Relaxed structures from a DFT study of In on B's site in Al7BN8 (Cm)

They can include metastable forms and reference structures, such as a clean host or a free molecule. Learned potentials proposed many of the starting structures, and made any amorphous part.

A periodic cell (Al42B5InN48, charge -1, net moment 1 μB), relaxed in DD-RSH-CAM:
96
Lattice="9.7657 0 0.0055 4.8829 -9.1373 0.0027 -0.0177 0 -10.5579" pbc="T T T"
Al 4.875 -9.134 -10.552
Al 4.994 -6.082 -10.551
N 7.983 -9.132 -10.498
N 8 -3.051 -10.533
Al 9.871 -3.047 -10.538
Al 4.987 -0.007 -10.542
Al 7.366 -7.562 -9.718
N 10.392 -7.589 -9.693
Al 12.25 -7.589 -9.713
Al 2.479 -4.621 -9.68
Al 2.479 -1.562 -9.706
N 5.503 -1.555 -9.677
Al 7.358 -1.56 -9.667
N 5.479 -7.623 -9.628
N 10.36 -4.591 -9.635
N 5.48 -4.546 -9.626
Al 7.361 -4.525 -9.64
N 10.356 -1.504 -9.618
N 8.05 -7.372 -8.001
N 3.168 -1.758 -7.989
Al 4.825 -7.561 -7.875
Al 9.914 -7.547 -7.91
Al 4.931 -4.595 -7.852
Al 9.82 -4.543 -7.858
Al 5.028 -1.585 -7.895
Al 9.71 -1.567 -7.866
N 12.703 -7.489 -7.848
N 3.018 -4.763 -7.836
N 7.905 -4.367 -7.788
N 7.817 -1.663 -7.798
N 5.288 -9.133 -7.012
In 7.407 -9.132 -7.008
N 10.329 -9.131 -6.987
Al 12.227 -9.123 -6.962
N 5.529 -6.105 -6.989
N 10.582 -6.051 -7.016
B 12.203 -6.086 -7.039
Al 7.371 -5.984 -6.986
Al 2.494 -3.165 -6.992
N 5.708 -3.078 -6.994
B 7.319 -3.047 -7.003
N 10.416 -3.03 -6.997
N 12.734 -6.098 -5.521
N 7.875 -3.039 -5.396
Al 4.848 -6.099 -5.251
N 8.005 -6.099 -5.252
Al 9.898 -6.084 -5.254
Al 9.772 -3.043 -5.268
Al 4.881 -9.136 -5.207
Al 9.841 -9.13 -5.168
N 12.789 -9.115 -5.202
N 3.112 -3.059 -5.248
Al 4.997 -3.053 -5.248
N 3.105 -0.005 -4.983
N 5.491 -7.611 -4.354
N 5.504 -4.591 -4.365
Al 7.38 -4.59 -4.363
N 10.389 -4.539 -4.361
N 10.408 -7.592 -4.324
Al 12.284 -7.558 -4.298
Al 7.375 -7.549 -4.254
Al 2.524 -4.608 -4.337
Al 2.489 -1.601 -4.256
N 5.512 -1.539 -4.325
Al 7.369 -1.507 -4.332
N 10.362 -1.536 -4.343
Al 4.907 -7.596 -2.575
Al 9.863 -7.591 -2.556
Al 4.914 -4.591 -2.596
Al 9.862 -4.567 -2.582
Al 4.95 -1.561 -2.555
Al 9.828 -1.501 -2.555
N 7.936 -7.442 -2.451
N 7.938 -4.694 -2.532
N 3.009 -4.324 -2.479
N 7.919 -1.434 -2.499
N 12.774 -7.878 -2.439
N 3.033 -1.656 -2.449
Al 12.314 -6.09 -1.801
N 5.547 -9.118 -1.712
Al 7.384 -9.119 -1.687
N 5.73 -6.085 -1.726
B 7.363 -6.074 -1.708
N 10.458 -6.073 -1.722
N 5.545 -3.081 -1.717
Al 7.381 -3.075 -1.703
B 2.471 -3.035 -1.702
N 10.574 -3.025 -1.721
N 5.687 -0.022 -1.73
B 7.345 -0.038 -1.708
N 7.878 -6.042 -0.16
N 2.978 -3.071 -0.147
N 7.882 -0.031 -0.107
Al 9.78 -6.079 -0.022
N 12.91 -6.092 -0.026
Al 4.877 -3.06 -0.011
